Relaxed structures: PdIn with Pt on 3 of 10 Pd sites

The cell and atoms relaxed within their starting symmetry. The learned potential PET-MAD chose the sites of any additives.

The crystal (In10Pd7Pt3), relaxed in r2SCAN:
{"group": "P-1", "cell": {"a": 7.304, "b": 7.314, "c": 7.341, "alpha": 101.36, "beta": 90.26, "gamma": 113.56}, "sites": [["In", "2i", 0.0033, 0.2493, 0.2514], ["In", "2i", 0.1996, 0.7519, 0.3507], ["In", "2i", 0.2022, 0.2516, 0.8514], ["In", "2i", 0.3967, 0.2463, 0.4489], ["In", "2i", 0.403, 0.7456, 0.9518], ["Pd", "1c", 0, 0.5, 0], ["Pd", "2i", 0.1955, 0.5077, 0.6076], ["Pd", "2i", 0.1981, 0.9899, 0.0892], ["Pd", "2i", 0.4035, 0.9936, 0.7037], ["Pt", "1b", 0, 0, 0.5], ["Pt", "2i", 0.4004, 0.504, 0.2147]]}
